Relaxed point defects in Zr3Ni3Sb4 (I-43d)

Each is one defect in a periodic cell, named by the atoms that it adds and removes. Nearby atoms may have rearranged, and its site needn't be the most stable one. Unless it was free, the lattice is the bulk crystal's, which may come from another functional.

One Sb vacancy (Ni24Sb31Zr24, charge -3), relaxed in r2SCAN:
79
Lattice="-9.0928 -9.0928 0 -9.0928 0 -9.0928 0 -9.0928 -9.0928" pbc="T T T"
Sb -12.117 -10.636 -16.633
Zr -12.523 -13.656 -15.931
Ni -10.275 -9.062 -15.878
Sb -15.255 -15.253 -15.256
Ni -13.668 -11.381 -14.77
Zr -9.197 -6.875 -14.773
Sb -8.354 -9.795 -14.461
Sb -9.846 -12.874 -14.397
Ni -11.384 -14.766 -13.673
Ni -6.832 -7.972 -13.656
Zr -15.919 -12.533 -13.648
Zr -11.385 -10.244 -13.631
Sb -12.92 -12.917 -12.922
Sb -14.389 -9.841 -12.883
Sb -5.282 -9.827 -12.907
Zr -13.647 -15.928 -12.499
Ni -9.076 -11.343 -12.522
Sb -10.634 -16.633 -12.122
Sb -10.628 -7.557 -12.097
Sb -7.569 -6.087 -12.117
Ni -14.768 -13.667 -11.393
Zr -10.264 -13.622 -11.382
Ni -12.514 -9.08 -11.356
Zr -7.954 -9.104 -11.384
Ni -3.389 -9.103 -11.373
Zr -10.214 -4.517 -11.357
Sb -16.624 -12.113 -10.638
Sb -7.559 -12.097 -10.638
Sb -10.626 -10.628 -10.633
Ni -9.08 -15.867 -10.281
Zr -13.626 -11.371 -10.249
Zr -4.532 -11.346 -10.193
Ni -9.093 -6.816 -10.224
Sb -12.877 -14.392 -9.847
Sb -5.25 -8.35 -9.826
Sb -14.457 -8.349 -9.795
Sb -12.903 -5.28 -9.829
Zr -6.887 -14.788 -9.202
Ni -11.333 -12.519 -9.087
Ni -15.861 -10.277 -9.083
Ni -6.821 -10.225 -9.108
Zr -11.373 -7.951 -9.093
Zr -6.821 -5.674 -9.107
Ni -11.361 -3.386 -9.109
Zr -2.075 -7.96 -9.038
Sb -9.794 -14.466 -8.356
Sb -8.35 -8.351 -8.356
Sb -9.826 -5.244 -8.357
Ni -13.647 -6.833 -7.973
Ni -4.535 -6.81 -7.964
Zr -9.089 -11.385 -7.931
Zr -9.037 -2.059 -7.944
Sb -6.083 -12.115 -7.569
Sb -12.099 -10.632 -7.565
Sb -6.056 -3.062 -7.566
Zr -14.806 -9.185 -6.879
Ni -7.975 -13.65 -6.843
Ni -10.223 -9.091 -6.831
Zr -5.684 -9.092 -6.816
Zr -3.391 -4.564 -6.832
Ni -7.966 -4.538 -6.824
Sb -12.115 -7.566 -6.086
Sb -3.065 -7.559 -6.054
Sb -6.087 -6.08 -6.089
Zr -9.103 -6.81 -5.658
Ni -4.532 -2.275 -5.683
Sb -9.83 -12.896 -5.285
Sb -8.35 -9.82 -5.253
Zr -6.82 -3.404 -4.565
Zr -11.356 -10.201 -4.534
Ni -6.804 -7.958 -4.546
Ni -2.275 -5.677 -4.537
Sb -3.803 -3.801 -3.803
Ni -9.094 -11.359 -3.391
Zr -4.562 -6.831 -3.37
Sb -7.566 -6.062 -3.06
Ni -5.682 -4.529 -2.284
Zr -7.946 -9.049 -2.057
Sb -1.503 -1.504 -1.506

One Sb vacancy (Ni24Sb31Zr24, charge -2, atomic moments summing to 0.6 μB), relaxed in r2SCAN:
79
Lattice="-9.0928 -9.0928 0 -9.0928 0 -9.0928 0 -9.0928 -9.0928" pbc="T T T"
Sb -12.12 -10.634 -16.633
Zr -12.522 -13.649 -15.931
Ni -10.256 -9.081 -15.889
Sb -15.251 -15.24 -15.247
Ni -13.663 -11.377 -14.766
Zr -9.189 -6.871 -14.764
Sb -8.343 -9.802 -14.464
Sb -9.84 -12.884 -14.391
Ni -11.389 -14.765 -13.674
Ni -6.826 -7.97 -13.654
Zr -15.926 -12.524 -13.647
Zr -11.38 -10.234 -13.625
Sb -12.92 -12.911 -12.915
Sb -14.391 -9.835 -12.887
Sb -5.279 -9.827 -12.898
Zr -13.649 -15.923 -12.486
Ni -9.081 -11.343 -12.521
Sb -10.632 -16.632 -12.122
Sb -10.632 -7.56 -12.095
Sb -7.569 -6.084 -12.117
Ni -14.781 -13.648 -11.383
Zr -10.266 -13.622 -11.377
Zr -7.956 -9.103 -11.385
Ni -3.387 -9.099 -11.377
Zr -10.22 -4.519 -11.361
Ni -12.524 -9.083 -11.35
Sb -16.652 -12.103 -10.625
Sb -7.56 -12.093 -10.638
Sb -10.632 -10.629 -10.63
Ni -9.071 -15.875 -10.282
Zr -13.64 -11.367 -10.231
Zr -4.53 -11.345 -10.197
Ni -9.094 -6.819 -10.229
Sb -12.885 -14.388 -9.845
Sb -14.469 -8.336 -9.799
Sb -5.245 -8.349 -9.824
Sb -12.903 -5.278 -9.833
Zr -6.875 -14.78 -9.196
Ni -11.337 -12.524 -9.087
Ni -15.877 -10.253 -9.083
Ni -6.816 -10.225 -9.109
Zr -11.379 -7.95 -9.094
Zr -6.818 -5.683 -9.105
Ni -11.359 -3.393 -9.101
Zr -2.052 -7.98 -9.043
Sb -9.79 -14.469 -8.359
Sb -8.352 -8.356 -8.361
Sb -9.826 -5.262 -8.358
Ni -13.648 -6.825 -7.972
Ni -4.526 -6.813 -7.963
Zr -9.087 -11.386 -7.937
Zr -9.09 -2.151 -7.914
Sb -6.08 -12.114 -7.567
Sb -12.096 -10.639 -7.565
Sb -6.074 -3.036 -7.561
Ni -7.974 -13.649 -6.842
Zr -14.756 -9.16 -6.836
Ni -10.227 -9.091 -6.833
Zr -5.684 -9.088 -6.822
Zr -3.389 -4.571 -6.828
Ni -7.961 -4.544 -6.826
Sb -12.112 -7.558 -6.093
Sb -3.047 -7.567 -6.062
Sb -6.081 -6.08 -6.091
Zr -9.1 -6.818 -5.658
Ni -4.535 -2.274 -5.682
Sb -9.834 -12.896 -5.288
Sb -8.353 -9.826 -5.265
Ni -6.81 -7.955 -4.553
Zr -6.82 -3.399 -4.559
Zr -11.358 -10.205 -4.536
Ni -2.274 -5.681 -4.54
Sb -3.803 -3.802 -3.805
Ni -9.098 -11.358 -3.398
Zr -4.56 -6.825 -3.377
Sb -7.562 -6.056 -3.058
Ni -5.681 -4.526 -2.287
Zr -7.945 -9.044 -2.156
Sb -1.505 -1.505 -1.507

One interstitial Zr atom (Ni24Sb32Zr25, charge +2, atomic moments summing to 1.5 μB), loosely relaxed in r2SCAN:
81
Lattice="-9.0928 -9.0928 0 -9.0928 0 -9.0928 0 -9.0928 -9.0928" pbc="T T T"
Zr -16.77 -16.727 -16.71
Sb -12.11 -10.626 -16.625
Zr -12.467 -13.626 -15.882
Ni -10.239 -9.049 -15.943
Sb -15.096 -15.085 -15.07
Ni -13.618 -11.388 -14.761
Zr -9.251 -6.758 -14.459
Sb -8.339 -9.772 -14.447
Sb -9.839 -12.952 -14.28
Ni -6.794 -7.941 -13.67
Ni -11.39 -14.792 -13.605
Zr -15.906 -12.457 -13.6
Zr -11.355 -10.196 -13.63
Sb -12.894 -12.894 -12.864
Sb -14.314 -9.824 -12.927
Sb -5.28 -9.822 -12.863
Ni -9.109 -11.317 -12.524
Zr -13.63 -15.905 -12.425
Sb -10.627 -16.655 -12.086
Sb -7.541 -6.099 -12.059
Sb -10.703 -7.596 -12.01
Ni -14.793 -13.634 -11.368
Zr -7.989 -9.097 -11.39
Zr -10.214 -13.651 -11.315
Ni -12.556 -9.114 -11.301
Ni -3.428 -9.073 -11.316
Zr -10.163 -4.62 -11.346
Sb -7.591 -12.033 -10.667
Sb -16.648 -12.102 -10.61
Sb -10.645 -10.633 -10.617
Ni -9.051 -15.966 -10.213
Zr -13.654 -11.337 -10.181
Ni -9.106 -6.847 -10.209
Zr -4.623 -11.354 -10.119
Sb -12.952 -14.318 -9.805
Sb -5.358 -8.336 -9.832
Sb -12.878 -5.275 -9.811
Sb -14.483 -8.34 -9.743
Zr -6.746 -14.493 -9.201
Ni -11.314 -12.548 -9.105
Ni -6.838 -10.228 -9.079
Zr -11.413 -7.993 -9.055
Zr -2.501 -7.74 -9.088
Zr -6.857 -5.668 -9.061
Ni -15.967 -10.24 -9.034
Ni -11.333 -3.423 -9.046
Sb -9.774 -14.481 -8.304
Sb -8.368 -8.365 -8.344
Sb -9.852 -5.355 -8.325
Zr -9.089 -11.418 -7.964
Ni -13.694 -6.78 -7.931
Ni -4.601 -6.789 -7.93
Zr -9.116 -2.516 -7.678
Sb -12.039 -10.698 -7.57
Sb -6.098 -12.079 -7.502
Sb -6.085 -3.024 -7.541
Ni -7.948 -13.676 -6.776
Ni -10.234 -9.098 -6.823
Zr -5.687 -9.073 -6.824
Ni -7.957 -4.606 -6.768
Zr -3.376 -4.569 -6.778
Zr -14.503 -9.22 -6.727
Sb -3.036 -7.561 -6.053
Sb -12.088 -7.529 -6.077
Sb -6.061 -6.058 -6.038
Ni -4.493 -2.33 -5.655
Zr -9.084 -6.85 -5.644
Sb -9.831 -12.882 -5.255
Sb -8.349 -9.856 -5.329
Zr -11.372 -10.162 -4.603
Ni -6.792 -7.951 -4.589
Ni -2.346 -5.678 -4.46
Zr -6.801 -3.384 -4.537
Sb -3.798 -3.787 -3.766
Ni -9.078 -11.333 -3.399
Zr -4.569 -6.8 -3.335
Sb -7.559 -6.076 -3.003
Zr -7.731 -9.096 -2.487
Ni -5.683 -4.475 -2.313
Sb -1.763 -1.76 -1.731
Sb -0.093 -0.109 -0.068

One interstitial Zr atom (Ni24Sb32Zr25, charge +4, atomic moments summing to 1.5 μB), loosely relaxed in r2SCAN:
81
Lattice="-9.0928 -9.0928 0 -9.0928 0 -9.0928 0 -9.0928 -9.0928" pbc="T T T"
Zr -16.796 -16.783 -16.68
Sb -12.111 -10.62 -16.624
Ni -10.226 -9.033 -15.955
Zr -12.462 -13.613 -15.884
Sb -15.1 -15.086 -15.073
Ni -13.621 -11.392 -14.762
Sb -8.339 -9.772 -14.444
Zr -9.236 -6.745 -14.439
Sb -9.839 -12.955 -14.277
Ni -6.781 -7.945 -13.681
Ni -11.389 -14.792 -13.597
Zr -15.917 -12.478 -13.591
Zr -11.369 -10.203 -13.638
Sb -12.894 -12.896 -12.865
Sb -14.315 -9.828 -12.934
Sb -5.272 -9.824 -12.862
Ni -9.109 -11.316 -12.529
Zr -13.621 -15.909 -12.422
Sb -10.62 -16.648 -12.07
Sb -7.533 -6.11 -12.053
Sb -10.711 -7.589 -12.006
Ni -14.796 -13.624 -11.369
Zr -7.983 -9.088 -11.376
Zr -10.2 -13.66 -11.323
Ni -12.564 -9.111 -11.3
Ni -3.425 -9.065 -11.316
Zr -10.157 -4.616 -11.345
Sb -7.591 -12.031 -10.681
Sb -16.653 -12.098 -10.604
Sb -10.646 -10.633 -10.617
Ni -9.017 -15.988 -10.176
Zr -13.659 -11.346 -10.175
Ni -9.102 -6.849 -10.208
Zr -4.627 -11.356 -10.117
Sb -12.959 -14.313 -9.803
Sb -5.359 -8.34 -9.83
Sb -12.864 -5.274 -9.815
Sb -14.492 -8.335 -9.747
Zr -6.708 -14.453 -9.2
Ni -11.318 -12.55 -9.103
Ni -6.846 -10.232 -9.085
Zr -11.411 -7.981 -9.056
Zr -2.512 -7.729 -9.08
Zr -6.857 -5.668 -9.059
Ni -15.979 -10.223 -9.023
Ni -11.331 -3.42 -9.04
Sb -9.782 -14.469 -8.318
Sb -8.369 -8.368 -8.34
Sb -9.852 -5.354 -8.332
Zr -9.091 -11.408 -7.949
Ni -13.727 -6.765 -7.938
Ni -4.608 -6.791 -7.929
Zr -9.121 -2.516 -7.675
Sb -12.043 -10.702 -7.571
Sb -6.106 -12.075 -7.498
Sb -6.089 -3.014 -7.538
Ni -7.951 -13.717 -6.789
Ni -10.245 -9.095 -6.829
Zr -5.689 -9.073 -6.83
Ni -7.961 -4.607 -6.769
Zr -3.392 -4.564 -6.776
Zr -14.466 -9.197 -6.726
Sb -3.03 -7.556 -6.058
Sb -12.081 -7.508 -6.086
Sb -6.065 -6.058 -6.04
Ni -4.496 -2.325 -5.654
Zr -9.078 -6.845 -5.638
Sb -9.829 -12.884 -5.261
Sb -8.358 -9.856 -5.335
Zr -11.368 -10.153 -4.602
Ni -6.789 -7.956 -4.595
Ni -2.339 -5.675 -4.47
Zr -6.79 -3.399 -4.545
Sb -3.794 -3.784 -3.765
Ni -9.079 -11.336 -3.403
Zr -4.568 -6.797 -3.362
Sb -7.557 -6.089 -2.991
Zr -7.717 -9.11 -2.497
Ni -5.678 -4.493 -2.302
Sb -1.777 -1.774 -1.742
Sb -0.119 -0.131 -0.094

One interstitial Zr atom (Ni24Sb32Zr25, charge +3, atomic moments summing to 2.2 μB), loosely relaxed in r2SCAN:
81
Lattice="-9.0928 -9.0928 0 -9.0928 0 -9.0928 0 -9.0928 -9.0928" pbc="T T T"
Zr -16.761 -16.731 -16.714
Sb -12.108 -10.62 -16.624
Zr -12.464 -13.622 -15.883
Ni -10.227 -9.037 -15.943
Sb -15.091 -15.085 -15.067
Ni -13.62 -11.389 -14.762
Zr -9.231 -6.757 -14.451
Sb -8.338 -9.778 -14.44
Sb -9.838 -12.953 -14.278
Ni -6.787 -7.945 -13.674
Ni -11.392 -14.792 -13.602
Zr -15.911 -12.467 -13.596
Zr -11.359 -10.198 -13.636
Sb -12.896 -12.895 -12.867
Sb -14.313 -9.825 -12.931
Sb -5.277 -9.827 -12.859
Ni -9.112 -11.317 -12.522
Zr -13.626 -15.91 -12.425
Sb -10.626 -16.654 -12.084
Sb -7.538 -6.103 -12.056
Sb -10.704 -7.59 -12.011
Ni -14.796 -13.626 -11.371
Zr -7.985 -9.094 -11.387
Zr -10.209 -13.656 -11.323
Ni -12.554 -9.114 -11.301
Ni -3.429 -9.068 -11.317
Zr -10.162 -4.615 -11.343
Sb -7.591 -12.033 -10.672
Sb -16.651 -12.099 -10.605
Sb -10.643 -10.637 -10.616
Ni -9.047 -15.977 -10.203
Zr -13.656 -11.342 -10.179
Ni -9.104 -6.847 -10.209
Zr -4.627 -11.357 -10.118
Sb -12.958 -14.317 -9.805
Sb -5.36 -8.338 -9.831
Sb -12.877 -5.274 -9.808
Sb -14.474 -8.341 -9.748
Zr -6.748 -14.483 -9.203
Ni -11.323 -12.548 -9.102
Ni -6.842 -10.231 -9.079
Zr -11.41 -7.986 -9.057
Zr -2.508 -7.738 -9.088
Zr -6.857 -5.666 -9.059
Ni -15.973 -10.228 -9.027
Ni -11.333 -3.422 -9.042
Sb -9.783 -14.462 -8.32
Sb -8.369 -8.366 -8.343
Sb -9.853 -5.355 -8.327
Zr -9.089 -11.407 -7.949
Ni -13.703 -6.781 -7.931
Ni -4.605 -6.79 -7.931
Zr -9.116 -2.517 -7.679
Sb -12.044 -10.699 -7.567
Sb -6.104 -12.081 -7.498
Sb -6.085 -3.019 -7.538
Ni -7.954 -13.7 -6.776
Ni -10.239 -9.098 -6.827
Zr -5.688 -9.074 -6.829
Ni -7.957 -4.607 -6.768
Zr -3.385 -4.568 -6.779
Zr -14.495 -9.209 -6.717
Sb -3.032 -7.555 -6.06
Sb -12.086 -7.524 -6.08
Sb -6.061 -6.06 -6.039
Ni -4.492 -2.328 -5.653
Zr -9.083 -6.847 -5.643
Sb -9.831 -12.884 -5.254
Sb -8.353 -9.855 -5.329
Zr -11.371 -10.157 -4.601
Ni -6.791 -7.955 -4.591
Ni -2.336 -5.679 -4.471
Zr -6.797 -3.386 -4.536
Sb -3.793 -3.79 -3.767
Ni -9.078 -11.333 -3.399
Zr -4.57 -6.797 -3.346
Sb -7.561 -6.081 -3.001
Zr -7.725 -9.099 -2.487
Ni -5.681 -4.482 -2.316
Sb -1.771 -1.766 -1.734
Sb -0.108 -0.12 -0.078

One interstitial Zr atom (Ni24Sb32Zr25, charge +1, atomic moments summing to 0.7 μB), loosely relaxed in r2SCAN:
81
Lattice="-9.0928 -9.0928 0 -9.0928 0 -9.0928 0 -9.0928 -9.0928" pbc="T T T"
Zr -16.812 -16.733 -16.698
Sb -12.109 -10.63 -16.623
Zr -12.472 -13.631 -15.884
Ni -10.248 -9.059 -15.92
Sb -15.102 -15.099 -15.082
Ni -13.624 -11.383 -14.759
Sb -8.328 -9.778 -14.454
Zr -9.246 -6.766 -14.452
Sb -9.84 -12.946 -14.283
Ni -6.799 -7.94 -13.661
Ni -11.388 -14.788 -13.603
Zr -15.904 -12.456 -13.607
Zr -11.354 -10.197 -13.625
Sb -12.896 -12.892 -12.866
Sb -14.314 -9.824 -12.918
Sb -5.284 -9.823 -12.868
Ni -9.11 -11.308 -12.523
Zr -13.629 -15.905 -12.429
Sb -10.627 -16.657 -12.091
Sb -7.54 -6.097 -12.053
Sb -10.708 -7.595 -12.006
Ni -14.791 -13.632 -11.369
Zr -7.985 -9.101 -11.397
Zr -10.206 -13.651 -11.318
Ni -12.559 -9.111 -11.29
Ni -3.432 -9.074 -11.32
Zr -10.162 -4.618 -11.344
Sb -7.594 -12.034 -10.663
Sb -16.646 -12.098 -10.613
Sb -10.645 -10.632 -10.615
Ni -9.053 -15.972 -10.234
Zr -13.653 -11.327 -10.177
Ni -9.105 -6.849 -10.209
Zr -4.629 -11.357 -10.117
Sb -12.952 -14.313 -9.806
Sb -5.354 -8.336 -9.83
Sb -12.874 -5.286 -9.812
Sb -14.503 -8.329 -9.736
Zr -6.742 -14.508 -9.22
Ni -11.308 -12.55 -9.108
Ni -6.835 -10.228 -9.073
Zr -11.419 -7.993 -9.055
Zr -2.498 -7.734 -9.096
Zr -6.857 -5.663 -9.06
Ni -15.976 -10.24 -9.036
Ni -11.34 -3.428 -9.046
Sb -9.76 -14.487 -8.318
Sb -8.368 -8.367 -8.344
Sb -9.852 -5.356 -8.325
Zr -9.084 -11.424 -7.969
Ni -13.684 -6.793 -7.925
Ni -4.604 -6.788 -7.931
Zr -9.108 -2.519 -7.686
Sb -12.035 -10.701 -7.571
Sb -6.093 -12.085 -7.503
Sb -6.077 -3.016 -7.537
Ni -7.946 -13.677 -6.776
Ni -10.228 -9.105 -6.823
Zr -5.686 -9.074 -6.821
Ni -7.952 -4.607 -6.769
Zr -3.378 -4.573 -6.78
Zr -14.492 -9.207 -6.733
Sb -3.038 -7.559 -6.058
Sb -12.075 -7.531 -6.074
Sb -6.058 -6.057 -6.039
Ni -4.482 -2.333 -5.653
Zr -9.08 -6.846 -5.648
Sb -9.826 -12.887 -5.256
Sb -8.347 -9.855 -5.319
Zr -11.371 -10.163 -4.602
Ni -6.791 -7.947 -4.587
Ni -2.342 -5.681 -4.463
Zr -6.802 -3.378 -4.534
Sb -3.789 -3.787 -3.768
Ni -9.081 -11.335 -3.396
Zr -4.581 -6.793 -3.327
Sb -7.562 -6.052 -3.01
Zr -7.733 -9.072 -2.474
Ni -5.676 -4.448 -2.322
Sb -1.77 -1.764 -1.727
Sb -0.119 -0.126 -0.061

One interstitial Zr atom (Ni24Sb32Zr25, charge +5, atomic moments summing to 0.8 μB), loosely relaxed in r2SCAN:
81
Lattice="-9.0928 -9.0928 0 -9.0928 0 -9.0928 0 -9.0928 -9.0928" pbc="T T T"
Zr -16.746 -16.881 -16.68
Sb -12.098 -10.604 -16.619
Ni -10.204 -8.982 -15.954
Zr -12.463 -13.606 -15.884
Sb -15.109 -15.096 -15.082
Ni -13.619 -11.389 -14.765
Sb -8.346 -9.767 -14.435
Zr -9.262 -6.711 -14.436
Sb -9.834 -12.958 -14.276
Ni -6.797 -7.941 -13.696
Ni -11.387 -14.788 -13.595
Zr -15.921 -12.48 -13.584
Zr -11.376 -10.214 -13.63
Sb -12.896 -12.896 -12.867
Sb -14.32 -9.829 -12.937
Sb -5.277 -9.819 -12.864
Ni -9.104 -11.32 -12.53
Zr -13.62 -15.911 -12.431
Sb -10.617 -16.644 -12.066
Sb -7.536 -6.111 -12.058
Sb -10.708 -7.597 -12.009
Ni -14.798 -13.621 -11.372
Zr -7.975 -9.089 -11.369
Zr -10.193 -13.658 -11.324
Ni -12.565 -9.115 -11.302
Ni -3.429 -9.063 -11.319
Zr -10.152 -4.616 -11.339
Sb -7.591 -12.034 -10.677
Sb -16.651 -12.091 -10.6
Sb -10.642 -10.636 -10.618
Ni -9 -15.994 -10.167
Zr -13.655 -11.357 -10.177
Ni -9.104 -6.848 -10.211
Zr -4.634 -11.352 -10.111
Sb -12.96 -14.315 -9.809
Sb -5.365 -8.34 -9.832
Sb -12.867 -5.268 -9.814
Sb -14.485 -8.33 -9.75
Zr -6.719 -14.467 -9.196
Ni -11.318 -12.553 -9.104
Ni -6.848 -10.236 -9.079
Zr -11.407 -7.971 -9.057
Zr -2.524 -7.723 -9.087
Zr -6.86 -5.667 -9.06
Ni -15.991 -10.207 -9.011
Ni -11.333 -3.414 -9.033
Sb -9.782 -14.48 -8.32
Sb -8.371 -8.368 -8.34
Sb -9.851 -5.349 -8.333
Zr -9.09 -11.411 -7.943
Ni -13.728 -6.761 -7.94
Ni -4.61 -6.787 -7.933
Zr -9.118 -2.513 -7.668
Sb -12.035 -10.706 -7.571
Sb -6.113 -12.085 -7.491
Sb -6.086 -3.011 -7.54
Ni -7.965 -13.741 -6.777
Ni -10.247 -9.09 -6.83
Zr -5.69 -9.075 -6.832
Ni -7.96 -4.602 -6.772
Zr -3.402 -4.557 -6.785
Zr -14.429 -9.209 -6.723
Sb -3.038 -7.551 -6.061
Sb -12.077 -7.5 -6.085
Sb -6.068 -6.059 -6.043
Zr -9.078 -6.845 -5.642
Ni -4.496 -2.329 -5.649
Sb -9.84 -12.867 -5.264
Sb -8.361 -9.855 -5.337
Zr -11.371 -10.145 -4.602
Ni -6.79 -7.956 -4.597
Ni -2.315 -5.672 -4.466
Zr -6.785 -3.411 -4.535
Sb -3.792 -3.788 -3.762
Ni -9.076 -11.335 -3.402
Zr -4.575 -6.797 -3.365
Sb -7.556 -6.088 -2.991
Zr -7.717 -9.108 -2.504
Ni -5.677 -4.491 -2.294
Sb -1.789 -1.781 -1.751
Sb -0.139 -0.129 -0.111

One interstitial Ni atom (Ni25Sb32Zr24, charge +2), loosely relaxed in r2SCAN:
81
Lattice="-9.0928 -9.0928 0 -9.0928 0 -9.0928 0 -9.0928 -9.0928" pbc="T T T"
Sb -17.838 -17.728 -17.9
Sb -12.088 -10.587 -16.623
Zr -12.481 -13.619 -15.931
Ni -10.193 -9.05 -15.893
Ni -7.676 -8.238 -15.865
Sb -15.279 -15.281 -15.278
Ni -13.644 -11.369 -14.784
Zr -9.2 -6.691 -14.6
Sb -9.853 -12.93 -14.35
Sb -8.404 -9.935 -14.285
Ni -11.402 -14.781 -13.642
Zr -15.949 -12.487 -13.642
Zr -11.399 -10.235 -13.61
Ni -6.791 -7.987 -13.576
Sb -12.952 -12.93 -12.928
Sb -5.275 -9.852 -12.884
Sb -14.37 -9.83 -12.918
Zr -13.658 -15.934 -12.464
Ni -9.145 -11.43 -12.445
Sb -10.639 -16.635 -12.109
Sb -10.656 -7.568 -12.06
Sb -7.568 -6.085 -12.094
Ni -14.808 -13.63 -11.379
Zr -10.285 -13.634 -11.353
Ni -12.536 -9.101 -11.359
Zr -7.987 -9.103 -11.359
Zr -10.225 -4.549 -11.352
Ni -3.411 -9.08 -11.342
Sb -16.644 -12.079 -10.603
Sb -7.565 -12.106 -10.61
Sb -10.663 -10.632 -10.609
Ni -9.113 -15.831 -10.277
Zr -13.658 -11.346 -10.188
Zr -4.569 -11.349 -10.193
Ni -9.097 -6.817 -10.217
Sb -12.95 -14.354 -9.826
Sb -14.398 -8.326 -9.803
Sb -5.337 -8.34 -9.843
Sb -12.879 -5.256 -9.826
Zr -6.838 -14.747 -9.139
Ni -11.377 -12.527 -9.106
Ni -6.825 -10.228 -9.093
Zr -11.367 -7.963 -9.088
Zr -2.439 -7.848 -9.111
Zr -6.849 -5.653 -9.082
Ni -11.348 -3.37 -9.066
Ni -15.901 -10.196 -9.032
Sb -8.358 -8.35 -8.35
Sb -9.843 -5.289 -8.351
Sb -9.832 -14.387 -8.338
Zr -9.074 -11.373 -7.962
Ni -13.582 -6.779 -7.962
Ni -4.576 -6.811 -7.945
Zr -9.074 -2.353 -7.816
Sb -6.081 -12.11 -7.553
Sb -12.043 -10.681 -7.555
Sb -6.073 -2.999 -7.529
Ni -7.986 -13.608 -6.795
Zr -14.441 -9.13 -6.796
Ni -10.222 -9.094 -6.832
Zr -5.684 -9.084 -6.836
Ni -7.959 -4.562 -6.812
Zr -3.414 -4.563 -6.8
Sb -3.013 -7.556 -6.065
Sb -12.052 -7.523 -6.088
Sb -6.076 -6.071 -6.072
Zr -9.079 -6.821 -5.665
Ni -4.506 -2.305 -5.66
Sb -9.868 -12.843 -5.259
Sb -8.347 -9.843 -5.324
Zr -11.371 -10.194 -4.557
Ni -6.804 -7.953 -4.581
Ni -2.311 -5.663 -4.501
Zr -6.831 -3.429 -4.532
Sb -3.834 -3.81 -3.772
Ni -9.082 -11.332 -3.391
Zr -4.555 -6.821 -3.377
Sb -7.552 -6.074 -3.026
Zr -7.863 -9.116 -2.435
Ni -5.688 -4.546 -2.245
Sb -1.593 -1.581 -1.576

One interstitial Ni atom (Ni25Sb32Zr24, charge +1, atomic moments summing to 0.8 μB), loosely relaxed in r2SCAN:
81
Lattice="-9.0928 -9.0928 0 -9.0928 0 -9.0928 0 -9.0928 -9.0928" pbc="T T T"
Sb -17.761 -17.645 -17.855
Sb -12.095 -10.594 -16.632
Zr -12.497 -13.623 -15.923
Ni -10.195 -9.057 -15.905
Ni -16.702 -17.258 -15.845
Sb -15.215 -15.217 -15.212
Ni -13.647 -11.364 -14.779
Zr -9.187 -6.687 -14.598
Sb -9.853 -12.919 -14.362
Sb -8.395 -9.916 -14.309
Ni -11.396 -14.775 -13.642
Zr -15.938 -12.501 -13.642
Zr -11.394 -10.225 -13.622
Ni -6.786 -7.98 -13.564
Sb -12.939 -12.914 -12.913
Sb -5.28 -9.858 -12.886
Sb -14.381 -9.833 -12.908
Zr -13.656 -15.925 -12.471
Ni -9.138 -11.418 -12.456
Sb -10.643 -16.646 -12.117
Sb -10.657 -7.568 -12.062
Sb -7.572 -6.085 -12.086
Ni -14.804 -13.633 -11.376
Zr -10.288 -13.626 -11.361
Ni -12.535 -9.102 -11.357
Zr -7.988 -9.108 -11.36
Ni -3.422 -9.086 -11.357
Zr -10.245 -4.542 -11.356
Sb -16.654 -12.09 -10.609
Sb -7.568 -12.112 -10.609
Sb -10.658 -10.63 -10.613
Ni -9.138 -15.815 -10.29
Zr -13.659 -11.354 -10.191
Zr -4.567 -11.36 -10.204
Ni -9.103 -6.818 -10.215
Sb -12.944 -14.365 -9.827
Sb -14.395 -8.333 -9.804
Sb -5.333 -8.344 -9.844
Sb -12.896 -5.269 -9.826
Zr -6.853 -14.792 -9.095
Ni -11.377 -12.525 -9.109
Ni -15.898 -10.209 -9.055
Ni -6.826 -10.23 -9.094
Zr -11.369 -7.963 -9.087
Zr -2.415 -7.891 -9.122
Zr -6.85 -5.66 -9.08
Ni -11.364 -3.384 -9.076
Sb -9.845 -14.388 -8.336
Sb -8.357 -8.351 -8.349
Sb -9.848 -5.286 -8.349
Zr -9.076 -11.376 -7.963
Ni -13.584 -6.789 -7.953
Ni -4.573 -6.82 -7.949
Zr -9.088 -2.332 -7.862
Sb -6.08 -12.111 -7.556
Sb -12.045 -10.685 -7.554
Sb -6.081 -2.998 -7.534
Ni -7.986 -13.618 -6.798
Zr -14.444 -9.119 -6.79
Ni -10.221 -9.098 -6.833
Zr -5.685 -9.082 -6.831
Ni -7.962 -4.56 -6.819
Zr -3.42 -4.567 -6.803
Sb -3.006 -7.557 -6.074
Sb -12.046 -7.527 -6.083
Sb -6.079 -6.073 -6.074
Zr -9.077 -6.818 -5.663
Ni -4.512 -2.313 -5.666
Sb -9.874 -12.851 -5.264
Sb -8.351 -9.848 -5.321
Ni -6.813 -7.958 -4.578
Zr -11.379 -10.212 -4.55
Ni -2.318 -5.671 -4.506
Zr -6.835 -3.426 -4.533
Sb -3.837 -3.815 -3.775
Ni -9.087 -11.349 -3.401
Zr -4.563 -6.825 -3.372
Sb -7.559 -6.075 -3.026
Zr -7.902 -9.13 -2.408
Ni -5.698 -4.553 -2.25
Sb -1.578 -1.564 -1.565
